Relaxed structures from a DFT study of Cd on Al's site in Al2O3 (R-3c)

They can include metastable forms and reference structures, such as a clean host or a free molecule. Learned potentials proposed many of the starting structures, and made any amorphous part.

A periodic cell (Al75CdO114, net moment 1 μB), relaxed in HSE06:
190
Lattice="4.7529 10.9763 -4.3267 7.1293 -9.6043 -4.3267 -11.8822 -1.372 -4.3267" pbc="T T T"
O -0.742 -1.496 -11.896
O 1.577 0.068 -11.906
O -0.926 1.376 -11.893
Al -0.03 -0.013 -11.052
Al -0.003 -2.741 -10.577
Al -2.379 1.378 -10.574
Al 2.358 1.337 -10.549
O 5.475 1.263 -9.76
O 3.109 2.857 -9.758
O -1.66 -5.364 -9.743
O -3.837 -4.11 -9.734
O 0.926 -4.1 -9.739
O 3.105 -2.863 -9.729
O -1.655 -2.848 -9.744
O -4.024 -1.258 -9.744
O 0.717 -1.264 -9.724
O 5.479 -1.273 -9.733
O -1.461 0.003 -9.735
O 3.286 -0.027 -9.688
O -4.025 1.261 -9.746
O 0.719 1.258 -9.727
O -1.646 2.857 -9.731
O -3.829 4.113 -9.743
O 0.912 4.122 -9.732
O -1.653 5.375 -9.732
Al -4.754 -5.48 -8.887
Al -0.006 -5.452 -8.904
Al -2.379 -1.369 -8.895
Al 2.366 -1.388 -8.878
Al 7.126 -1.378 -8.887
Al -4.753 2.744 -8.908
Al -0.002 2.746 -8.888
Al 4.752 2.746 -8.901
Al -2.382 6.855 -8.89
Al -4.752 -8.227 -8.409
Al -2.376 -4.106 -8.407
Al 2.38 -4.119 -8.415
Al -4.752 -0.003 -8.422
Al 0 0.004 -8.409
Al 4.739 -0.005 -8.403
Al 9.502 -0.003 -8.412
Al -2.375 4.112 -8.413
Al 2.378 4.13 -8.404
Al -4.761 8.214 -8.409
O -3.097 -8.348 -7.575
O -5.483 -6.748 -7.568
O -3.326 -5.465 -7.563
O 1.454 -5.491 -7.579
O -5.493 -4.225 -7.569
O 4.029 -4.229 -7.568
O -0.722 -4.145 -7.583
O -3.104 -2.626 -7.575
O 1.657 -2.632 -7.565
O 6.4 -2.634 -7.571
O -5.667 -1.397 -7.609
O -0.925 -1.354 -7.568
O 3.833 -1.378 -7.558
O 8.578 -1.372 -7.573
O -3.107 -0.109 -7.574
O 1.643 -0.113 -7.562
O 6.396 -0.111 -7.58
O -5.467 1.493 -7.605
O -0.725 1.488 -7.569
O 4.023 1.487 -7.577
O 8.78 1.481 -7.571
O -3.289 2.743 -7.576
O 1.459 2.747 -7.576
O 6.206 2.742 -7.58
O -5.463 4.019 -7.604
O -0.726 4.005 -7.569
O 4.028 4.005 -7.577
O 8.781 4.008 -7.564
O -7.859 5.595 -7.574
O -3.103 5.585 -7.568
O 1.642 5.601 -7.556
O -5.681 6.853 -7.572
O -0.923 6.857 -7.568
O -3.112 8.08 -7.563
O -1.064 -9.832 -7.52
O -0.846 -6.509 -7.526
Al -7.13 -6.859 -6.728
Al -2.423 -6.835 -6.707
Al 2.415 -6.811 -6.697
Al -4.751 -2.744 -6.737
Al 0.006 -2.713 -6.728
Al 4.754 -2.745 -6.727
Al 9.504 -2.733 -6.729
Al -7.099 1.37 -6.741
Al -2.373 1.371 -6.731
Al 2.375 1.372 -6.731
Al 7.13 1.371 -6.735
Al -4.756 5.488 -6.733
Al -0.002 5.487 -6.726
Al 4.751 5.49 -6.732
Al -2.375 9.543 -6.706
Al -7.129 -1.391 -6.274
Al -2.37 -1.372 -6.254
Al 4.752 2.744 -6.256
Al -9.524 2.776 -6.274
Al -4.734 2.756 -6.274
Al 2.407 -9.615 -6.228
Al -4.768 -5.476 -6.247
Al 4.773 -5.481 -6.247
Al -0.028 -5.447 -6.238
Al 2.383 -1.371 -6.244
Al 7.126 -1.372 -6.248
Al 0.001 2.745 -6.247
Al -2.382 6.837 -6.248
Al 2.372 6.855 -6.245
Al 7.128 6.857 -6.248
O -6.309 0.06 -5.538
O -8.664 1.314 -5.49
O -6.403 2.733 -5.531
O 3.122 -8.118 -5.377
O 0.918 -6.86 -5.434
O 5.68 -6.858 -5.403
O -1.667 -5.577 -5.364
O 3.115 -5.593 -5.403
O 7.857 -5.594 -5.406
O -8.782 -4.014 -5.406
O -4.032 -4.003 -5.403
O 0.73 -3.995 -5.402
O 5.483 -4.002 -5.405
O -6.212 -2.752 -5.41
O -1.454 -2.734 -5.398
O 3.298 -2.747 -5.403
O -8.785 -1.502 -5.416
O -4.011 -1.501 -5.415
O 0.732 -1.479 -5.406
O 5.477 -1.486 -5.415
O -1.643 0.114 -5.412
O 3.106 0.113 -5.412
O -3.822 1.377 -5.416
O 0.923 1.375 -5.407
O 5.675 1.372 -5.422
O -1.643 2.634 -5.405
O 3.103 2.631 -5.416
O -4.017 4.229 -5.41
O 0.73 4.225 -5.405
O 5.479 4.228 -5.419
O -1.452 5.482 -5.404
O 3.297 5.487 -5.412
O 0.725 6.747 -5.403
O 5.478 6.746 -5.414
O 3.1 8.339 -5.408
O 0.923 9.595 -5.405
Al 4.765 -8.233 -4.557
Al -2.386 -4.1 -4.553
Al 2.377 -4.113 -4.56
Al -4.725 -0.022 -4.601
Al 0.003 0.003 -4.566
Al 4.757 0.001 -4.578
Al -2.373 4.113 -4.563
Al 2.383 4.114 -4.577
Al 4.748 8.225 -4.568
Al -9.55 -0.06 -4.546
Al 2.383 -6.867 -4.076
Al -4.762 -2.748 -4.089
Al 0 -2.745 -4.084
Al 4.749 -2.743 -4.086
Al -2.371 1.372 -4.085
Al 2.381 1.369 -4.088
Al 0.002 5.488 -4.086
Al 4.755 5.485 -4.087
Cd -7.142 1.368 -3.936
O 1.647 -5.381 -3.251
O -5.489 -1.253 -3.255
O -3.26 -0.027 -3.254
O 4.03 1.258 -3.262
O 3.823 4.11 -3.26
O -0.923 -4.109 -3.236
O 3.831 -4.117 -3.244
O -3.112 -2.859 -3.24
O 1.649 -2.859 -3.245
O -0.72 -1.263 -3.243
O 4.019 -1.264 -3.249
O 1.456 0 -3.246
O -5.255 1.253 -3.202
O -0.725 1.259 -3.244
O -3.08 2.865 -3.236
O 1.645 2.854 -3.246
O -0.911 4.119 -3.239
O 1.648 5.383 -3.248
Al -2.363 -1.387 -2.402
Al 2.372 -1.377 -2.402
Al 0 2.739 -2.399
Al -0.004 -0.008 -1.925
O 0.915 -1.384 -1.089
O -1.647 -0.117 -1.077
O 0.713 1.475 -1.08

A periodic cell (Al75CdO114, charge -1), relaxed in HSE06:
190
Lattice="4.7529 10.9763 -4.3267 7.1293 -9.6043 -4.3267 -11.8822 -1.372 -4.3267" pbc="T T T"
O -0.747 -1.5 -11.893
O 1.555 0.069 -11.908
O -0.929 1.38 -11.891
Al -0.035 -0.014 -11.056
Al -0.006 -2.745 -10.574
Al 2.351 1.323 -10.574
Al -2.383 1.379 -10.571
O 5.479 1.264 -9.763
O 3.107 2.854 -9.763
O -1.666 -5.358 -9.748
O -3.841 -4.107 -9.733
O 0.924 -4.102 -9.737
O 3.103 -2.863 -9.729
O -1.66 -2.844 -9.743
O -4.027 -1.257 -9.743
O 0.713 -1.267 -9.72
O 5.477 -1.274 -9.733
O -1.464 0.005 -9.734
O 3.283 -0.03 -9.683
O -4.028 1.263 -9.74
O 0.716 1.258 -9.727
O -1.646 2.858 -9.731
O -3.829 4.112 -9.743
O 0.91 4.125 -9.733
O -1.654 5.377 -9.732
Al -4.752 -5.481 -8.89
Al -0.008 -5.48 -8.913
Al -2.385 -1.367 -8.891
Al 2.365 -1.389 -8.878
Al 7.126 -1.373 -8.889
Al -4.759 2.744 -8.896
Al 0 2.747 -8.889
Al 4.752 2.744 -8.905
Al -2.384 6.858 -8.89
Al -4.746 -8.23 -8.415
Al -2.368 -4.107 -8.406
Al 2.375 -4.124 -8.415
Al -4.763 0.006 -8.408
Al -0.001 0.006 -8.411
Al 4.738 -0.004 -8.409
Al 9.5 -0.004 -8.411
Al -2.378 4.112 -8.413
Al 2.38 4.13 -8.41
Al -4.766 8.235 -8.406
Cd -0.001 -8.232 -8.121
O -3.102 -8.342 -7.574
O -5.484 -6.748 -7.569
O -3.333 -5.459 -7.562
O 1.456 -5.491 -7.574
O -5.495 -4.223 -7.568
O 4.027 -4.226 -7.569
O -0.719 -4.126 -7.582
O -3.105 -2.625 -7.572
O 1.659 -2.63 -7.564
O 6.398 -2.632 -7.573
O -5.665 -1.4 -7.612
O 3.834 -1.378 -7.557
O 8.577 -1.375 -7.572
O -0.926 -1.348 -7.566
O -3.109 -0.107 -7.574
O 1.642 -0.113 -7.562
O 6.396 -0.109 -7.58
O -5.479 1.496 -7.592
O -0.727 1.491 -7.572
O 4.023 1.487 -7.579
O 8.782 1.479 -7.562
O -3.29 2.745 -7.576
O 1.46 2.748 -7.58
O 6.206 2.741 -7.579
O -5.462 4.026 -7.612
O -0.727 4.007 -7.573
O 4.028 4.004 -7.579
O 8.781 4.01 -7.557
O -7.859 5.594 -7.574
O -3.102 5.585 -7.568
O 1.642 5.6 -7.557
O -5.681 6.856 -7.572
O -0.921 6.857 -7.569
O -3.113 8.075 -7.562
O -1.089 -9.863 -7.524
O -0.869 -6.475 -7.524
Al -7.129 -6.859 -6.727
Al -2.425 -6.832 -6.713
Al 2.424 -6.833 -6.713
Al -4.753 -2.74 -6.734
Al 0.005 -2.707 -6.729
Al 4.754 -2.745 -6.727
Al 9.502 -2.744 -6.727
Al -7.13 1.372 -6.656
Al -2.375 1.375 -6.727
Al 2.375 1.372 -6.73
Al 7.129 1.371 -6.73
Al -4.758 5.486 -6.734
Al -0.002 5.488 -6.727
Al 4.753 5.488 -6.73
Al -2.377 9.548 -6.713
Al -7.124 -1.376 -6.266
Al -9.512 2.741 -6.266
Al 4.752 2.744 -6.255
Al -4.753 2.751 -6.266
Al 2.431 -9.602 -6.247
Al -4.769 -5.472 -6.249
Al 4.774 -5.483 -6.249
Al -0.03 -5.442 -6.247
Al -2.375 -1.367 -6.247
Al 2.386 -1.371 -6.244
Al 7.126 -1.37 -6.248
Al 0.003 2.745 -6.248
Al -2.383 6.839 -6.249
Al 2.372 6.851 -6.244
Al 7.128 6.856 -6.248
O -6.318 0.055 -5.519
O -8.676 1.327 -5.519
O -6.395 2.734 -5.519
O 3.137 -8.118 -5.356
O 0.917 -6.863 -5.437
O 5.68 -6.857 -5.402
O -1.668 -5.573 -5.356
O 3.116 -5.596 -5.406
O 7.85 -5.592 -5.41
O -8.782 -4.017 -5.406
O -4.032 -4 -5.402
O 0.731 -3.994 -5.401
O 5.482 -4.001 -5.406
O -6.213 -2.753 -5.41
O -1.454 -2.729 -5.393
O 3.297 -2.748 -5.404
O -8.787 -1.508 -5.421
O -4.015 -1.494 -5.41
O 0.735 -1.479 -5.407
O 5.475 -1.485 -5.416
O -1.634 0.114 -5.416
O 3.107 0.112 -5.414
O -3.808 1.377 -5.421
O 0.924 1.371 -5.416
O 5.674 1.372 -5.422
O -1.637 2.636 -5.406
O 3.103 2.631 -5.422
O -4.016 4.229 -5.41
O 0.728 4.232 -5.416
O 5.479 4.228 -5.422
O -1.454 5.484 -5.405
O 3.295 5.485 -5.414
O 5.477 6.746 -5.416
O 0.724 6.75 -5.404
O 3.103 8.334 -5.407
O 0.928 9.596 -5.401
Al 4.772 -8.234 -4.551
Al -2.386 -4.098 -4.551
Al 2.378 -4.118 -4.562
Al -9.509 -0.011 -4.586
Al -4.743 0.003 -4.586
Al 0.007 0.004 -4.564
Al 4.755 0.004 -4.569
Al -2.371 4.111 -4.563
Al 2.379 4.112 -4.569
Al 4.752 8.223 -4.564
Al 2.386 -6.871 -4.083
Al -4.76 -2.739 -4.089
Al 0.005 -2.747 -4.084
Al 4.749 -2.742 -4.086
Al -2.374 1.359 -4.08
Al 2.387 1.377 -4.081
Al 0.003 5.49 -4.086
Al 4.751 5.476 -4.081
O 1.649 -5.383 -3.253
O -3.215 -0.059 -3.255
O 4.034 1.252 -3.266
O 1.62 2.862 -3.285
O 3.819 4.112 -3.266
O -0.92 -4.11 -3.235
O 3.832 -4.119 -3.246
O -3.108 -2.866 -3.238
O 1.654 -2.861 -3.245
O -5.484 -1.26 -3.247
O -0.705 -1.269 -3.239
O 4.021 -1.268 -3.25
O 1.461 0.001 -3.247
O -5.174 1.245 -3.198
O -0.722 1.256 -3.245
O -3.061 2.871 -3.236
O -0.91 4.126 -3.241
O 1.643 5.383 -3.25
Al -2.347 -1.395 -2.402
Al 2.378 -1.375 -2.4
Al 0.003 2.741 -2.407
Al 0.003 -0.005 -1.92
O 0.915 -1.387 -1.09
O -1.637 -0.121 -1.067
O 0.713 1.479 -1.084

A periodic cell (Al75CdO114, charge +1, net moment 2 μB), relaxed in DD-r2SCAN (32.2% exact exchange):
190
Lattice="4.7188 10.8976 -4.2966 7.0782 -9.5354 -4.2966 -11.797 -1.3622 -4.2966" pbc="T T T"
O -0.726 -1.477 -11.818
O 1.628 0.104 -11.816
O -0.921 1.358 -11.82
Al -0.02 -0.008 -10.983
Al -0.002 -2.724 -10.505
Al 2.317 1.321 -10.533
Al -2.359 1.364 -10.505
O -1.633 -5.342 -9.661
O -3.801 -4.091 -9.667
O 0.912 -4.081 -9.675
O -1.637 -2.836 -9.668
O 3.078 -2.831 -9.67
O -3.997 -1.264 -9.661
O 0.718 -1.25 -9.67
O 5.447 -1.304 -9.662
O -1.458 -0.005 -9.671
O 3.283 0.009 -9.653
O 5.541 1.069 -9.698
O -3.999 1.249 -9.667
O 0.697 1.242 -9.674
O -1.646 2.834 -9.666
O 2.874 2.839 -9.698
O -3.807 4.087 -9.664
O 0.865 4.108 -9.662
O -1.646 5.341 -9.667
Cd 4.718 2.724 -8.891
Al -4.718 -5.45 -8.832
Al 0.009 -5.444 -8.842
Al -2.359 -1.367 -8.829
Al 2.349 -1.361 -8.833
Al 7.096 -1.377 -8.834
Al -4.71 2.729 -8.817
Al -0.022 2.716 -8.834
Al -2.36 6.812 -8.832
Al -4.733 -8.173 -8.364
Al -2.361 -4.082 -8.36
Al 2.366 -4.074 -8.364
Al 4.741 -0.086 -8.369
Al -0.009 0.001 -8.36
Al 9.441 -0.007 -8.36
Al -2.363 4.089 -8.352
Al 2.273 4.11 -8.369
Al -4.723 8.17 -8.36
Al -4.72 -0.002 -8.331
O -0.913 -9.531 -7.493
O -3.101 -8.288 -7.546
O -5.445 -6.697 -7.523
O -0.72 -6.704 -7.493
O -3.277 -5.442 -7.522
O 1.45 -5.43 -7.546
O -5.441 -4.193 -7.518
O -0.725 -4.187 -7.52
O 4.001 -4.196 -7.523
O -3.081 -2.613 -7.522
O 1.635 -2.606 -7.523
O 6.359 -2.618 -7.514
O -5.634 -1.363 -7.51
O -0.917 -1.357 -7.522
O 3.802 -1.378 -7.516
O 8.526 -1.367 -7.52
O -3.084 -0.109 -7.518
O 1.632 -0.105 -7.52
O 6.361 -0.117 -7.513
O -5.443 1.473 -7.512
O -0.729 1.472 -7.52
O 8.712 1.466 -7.52
O -3.275 2.723 -7.517
O 1.436 2.722 -7.513
O -5.441 3.976 -7.51
O -0.729 3.975 -7.514
O 8.73 3.982 -7.516
O -7.802 5.557 -7.518
O -3.086 5.558 -7.518
O 1.623 5.569 -7.516
O -5.635 6.812 -7.522
O -0.916 6.806 -7.523
O -3.087 8.057 -7.521
O 4.017 1.378 -7.406
O 6.234 2.79 -7.406
O 3.903 4.004 -7.406
Al -7.072 -6.804 -6.676
Al -2.391 -6.807 -6.714
Al 2.378 -6.786 -6.714
Al -4.715 -2.722 -6.684
Al 0.002 -2.703 -6.686
Al 4.721 -2.733 -6.676
Al 9.44 -2.726 -6.682
Al -7.079 1.362 -6.671
Al -2.362 1.36 -6.682
Al -4.723 5.451 -6.684
Al -0.009 5.451 -6.676
Al -2.348 9.506 -6.714
Al 7.111 1.315 -6.646
Al 2.301 1.358 -6.646
Al 4.743 5.501 -6.646
Al 2.416 -9.551 -6.237
Al -4.737 -5.433 -6.21
Al -0.015 -5.391 -6.237
Al 4.741 -5.441 -6.21
Al -7.078 -1.365 -6.199
Al -2.359 -1.361 -6.208
Al 2.36 -1.364 -6.208
Al 7.078 -1.381 -6.203
Al -9.441 2.725 -6.199
Al -4.718 2.726 -6.199
Al -0.017 2.733 -6.203
Al -2.365 6.788 -6.21
Al 2.357 6.811 -6.208
Al 7.094 6.821 -6.203
Al 4.718 2.724 -6.102
O 3.069 -8.058 -5.356
O 5.631 -6.816 -5.373
O 1.021 -6.633 -5.402
O -1.635 -5.573 -5.356
O 7.796 -5.558 -5.372
O 3.124 -5.528 -5.366
O -8.713 -3.97 -5.37
O -3.991 -3.975 -5.373
O 5.448 -3.97 -5.371
O 0.727 -3.949 -5.378
O -6.164 -2.728 -5.372
O -1.443 -2.722 -5.373
O 3.277 -2.716 -5.369
O -8.714 -1.468 -5.364
O -3.991 -1.474 -5.378
O 0.724 -1.46 -5.374
O 5.443 -1.471 -5.368
O -6.359 0.111 -5.362
O -1.639 0.111 -5.372
O 3.081 0.114 -5.37
O -8.522 1.364 -5.362
O -3.81 1.361 -5.364
O 0.904 1.369 -5.364
O -6.355 2.611 -5.362
O -1.643 2.613 -5.37
O -3.994 4.2 -5.372
O 0.723 4.195 -5.368
O -1.444 5.44 -5.371
O 3.276 5.448 -5.37
O 0.727 6.693 -5.369
O 5.452 6.706 -5.364
O 3.092 8.275 -5.374
O 0.935 9.518 -5.378
O 5.64 1.356 -5.348
O 3.072 2.61 -5.348
O 5.443 4.207 -5.348
Al 4.722 -8.182 -4.536
Al -2.354 -4.079 -4.536
Al 2.362 -4.063 -4.537
Al -9.447 0.005 -4.546
Al -4.719 -0.01 -4.546
Al -0.004 0.002 -4.532
Al 4.718 -0.011 -4.52
Al -2.361 4.086 -4.535
Al 2.35 4.092 -4.52
Al 4.722 8.176 -4.532
Al 2.422 -6.749 -4.072
Al -4.712 -2.737 -4.067
Al 0.004 -2.718 -4.064
Al 4.722 -2.723 -4.055
Al -7.079 1.362 -4.052
Al -2.355 1.361 -4.064
Al -0.001 5.445 -4.055
Al 2.358 1.364 -4.034
Al 4.721 5.449 -4.034
O 1.639 -5.329 -3.216
O -0.908 -4.085 -3.223
O 3.806 -4.081 -3.217
O -3.075 -2.838 -3.227
O 1.638 -2.83 -3.223
O -5.429 -1.266 -3.249
O -0.718 -1.252 -3.225
O 3.995 -1.25 -3.221
O -3.264 -0.004 -3.223
O 1.447 0.001 -3.221
O -0.723 1.25 -3.225
O -5.447 1.251 -3.196
O 3.997 1.253 -3.215
O -3.075 2.834 -3.225
O 1.636 2.836 -3.214
O -0.911 4.084 -3.221
O 3.804 4.085 -3.215
O 1.638 5.338 -3.221
Al -2.343 -1.375 -2.389
Al 2.359 -1.359 -2.385
Al 0 2.72 -2.387
Al 0 -0.001 -1.911
O 0.914 -1.361 -1.075
O -1.636 -0.114 -1.077
O 0.718 1.469 -1.081

A periodic cell (Al75CdO114, charge -1), relaxed in DD-r2SCAN (32.2% exact exchange):
190
Lattice="4.7188 10.8976 -4.2966 7.0782 -9.5354 -4.2966 -11.797 -1.3622 -4.2966" pbc="T T T"
O -0.742 -1.489 -11.811
O 1.543 0.067 -11.828
O -0.921 1.37 -11.81
Al -0.035 -0.014 -10.979
Al -0.006 -2.725 -10.503
Al 2.334 1.313 -10.503
Al -2.366 1.37 -10.5
O -1.654 -5.319 -9.682
O -3.815 -4.078 -9.667
O 0.917 -4.072 -9.671
O -1.648 -2.822 -9.677
O 3.081 -2.842 -9.663
O 0.708 -1.258 -9.654
O 5.439 -1.265 -9.667
O -3.998 -1.248 -9.676
O -1.454 0.005 -9.667
O 0.712 1.249 -9.662
O -3.999 1.255 -9.674
O 5.44 1.257 -9.699
O -1.634 2.837 -9.665
O 3.087 2.833 -9.699
O -3.802 4.083 -9.676
O 0.904 4.095 -9.667
O -1.641 5.339 -9.666
O 3.258 -0.03 -9.618
Al -0.009 -5.44 -8.852
Al -4.718 -5.442 -8.829
Al -2.367 -1.357 -8.83
Al 2.348 -1.379 -8.817
Al 7.075 -1.364 -8.828
Al -4.724 2.724 -8.834
Al 0 2.727 -8.828
Al 4.718 2.724 -8.844
Al -2.367 6.808 -8.829
Al -4.712 -8.171 -8.359
Al -2.352 -4.077 -8.351
Al 2.357 -4.095 -8.359
Al -4.729 0.006 -8.352
Al -0.001 0.006 -8.355
Al 4.704 -0.004 -8.354
Al 9.432 -0.004 -8.355
Al -2.36 4.082 -8.357
Al 2.363 4.1 -8.354
Al -4.732 8.175 -8.351
Cd 0 -8.173 -8.063
O -5.624 -1.389 -7.559
O -5.423 3.997 -7.559
O -1.081 -9.794 -7.475
O -3.08 -8.282 -7.523
O -5.445 -6.7 -7.518
O -0.864 -6.427 -7.475
O 1.446 -5.452 -7.523
O -3.309 -5.419 -7.511
O -5.457 -4.192 -7.517
O 3.998 -4.195 -7.518
O -0.714 -4.095 -7.531
O -3.083 -2.607 -7.521
O 1.646 -2.612 -7.513
O 6.352 -2.614 -7.522
O 3.808 -1.368 -7.506
O 8.516 -1.365 -7.521
O -0.919 -1.338 -7.515
O -3.087 -0.106 -7.523
O 1.63 -0.112 -7.511
O 6.349 -0.108 -7.529
O -5.44 1.484 -7.54
O -0.722 1.48 -7.521
O 3.994 1.475 -7.528
O 8.718 1.468 -7.511
O -3.266 2.725 -7.525
O 1.45 2.728 -7.529
O 6.162 2.722 -7.528
O -0.722 3.978 -7.522
O 3.999 3.976 -7.528
O 8.717 3.982 -7.506
O -3.08 5.544 -7.517
O -7.803 5.553 -7.523
O 1.63 5.559 -7.506
O -5.639 6.807 -7.521
O -0.914 6.808 -7.518
O -3.091 8.017 -7.511
Al -7.078 -6.81 -6.681
Al -2.408 -6.782 -6.668
Al 2.408 -6.784 -6.668
Al -4.719 -2.72 -6.687
Al 0.005 -2.687 -6.683
Al 4.719 -2.726 -6.681
Al 9.433 -2.725 -6.681
Al -2.358 1.365 -6.681
Al 2.359 1.362 -6.684
Al 7.078 1.361 -6.684
Al -4.724 5.446 -6.687
Al -0.002 5.448 -6.681
Al 4.719 5.449 -6.684
Al -2.361 9.479 -6.668
Al -7.079 1.362 -6.611
Al 2.414 -9.533 -6.207
Al -4.734 -5.433 -6.208
Al -0.03 -5.403 -6.207
Al 4.74 -5.444 -6.208
Al -7.073 -1.365 -6.223
Al -2.358 -1.357 -6.206
Al 2.369 -1.361 -6.203
Al 7.075 -1.36 -6.207
Al -9.443 2.721 -6.223
Al -4.719 2.73 -6.223
Al 0.003 2.726 -6.207
Al 4.718 2.724 -6.214
Al -2.366 6.79 -6.208
Al 2.356 6.801 -6.203
Al 7.077 6.807 -6.207
O -6.273 0.054 -5.479
O -8.614 1.318 -5.479
O -6.349 2.713 -5.479
O 0.91 -6.815 -5.402
O 5.639 -6.808 -5.366
O 3.094 -5.555 -5.37
O 7.795 -5.552 -5.374
O -8.718 -3.989 -5.37
O -4.002 -3.972 -5.366
O 0.726 -3.966 -5.365
O 5.444 -3.973 -5.369
O -6.169 -2.733 -5.374
O -1.444 -2.709 -5.357
O 3.273 -2.728 -5.368
O -8.724 -1.497 -5.385
O -3.986 -1.483 -5.374
O 0.731 -1.468 -5.371
O 5.436 -1.474 -5.38
O -1.621 0.113 -5.38
O 3.085 0.11 -5.378
O -3.78 1.367 -5.385
O 0.917 1.361 -5.38
O 5.633 1.362 -5.386
O -1.624 2.618 -5.37
O 3.081 2.613 -5.386
O -3.987 4.198 -5.374
O 0.724 4.201 -5.38
O 5.441 4.197 -5.386
O -1.444 5.445 -5.369
O 3.271 5.445 -5.378
O 0.719 6.702 -5.368
O 5.439 6.697 -5.38
O 3.082 8.274 -5.371
O 0.921 9.527 -5.365
O 3.115 -8.061 -5.321
O -1.656 -5.532 -5.321
Al -9.441 -0.012 -4.555
Al -4.707 0.003 -4.555
Al 4.738 -8.175 -4.52
Al -2.369 -4.069 -4.52
Al 2.361 -4.089 -4.532
Al 0.008 0.004 -4.533
Al 4.721 0.004 -4.538
Al -2.354 4.081 -4.532
Al 2.362 4.082 -4.538
Al 4.718 8.164 -4.533
Al 2.369 -6.822 -4.057
Al -4.725 -2.719 -4.062
Al 0.005 -2.727 -4.058
Al 4.715 -2.722 -4.06
Al -2.356 1.35 -4.054
Al 2.369 1.367 -4.055
Al 4.718 5.437 -4.055
Al 0.004 5.45 -4.06
O 1.608 2.84 -3.263
O 1.636 -5.345 -3.232
O -0.912 -4.081 -3.214
O 3.806 -4.089 -3.225
O -3.086 -2.845 -3.217
O 1.642 -2.84 -3.225
O -5.445 -1.251 -3.226
O -0.7 -1.26 -3.218
O 3.992 -1.259 -3.229
O -3.19 -0.059 -3.234
O 1.451 0.001 -3.226
O -5.135 1.237 -3.178
O -0.717 1.248 -3.224
O 4.005 1.244 -3.244
O -3.039 2.85 -3.215
O -0.902 4.096 -3.22
O 3.793 4.082 -3.244
O 1.631 5.345 -3.229
Al -2.33 -1.386 -2.386
Al 2.361 -1.366 -2.384
Al 0.004 2.721 -2.391
Al 0.003 -0.005 -1.909
O 0.908 -1.378 -1.084
O -1.625 -0.119 -1.061
O 0.708 1.468 -1.078
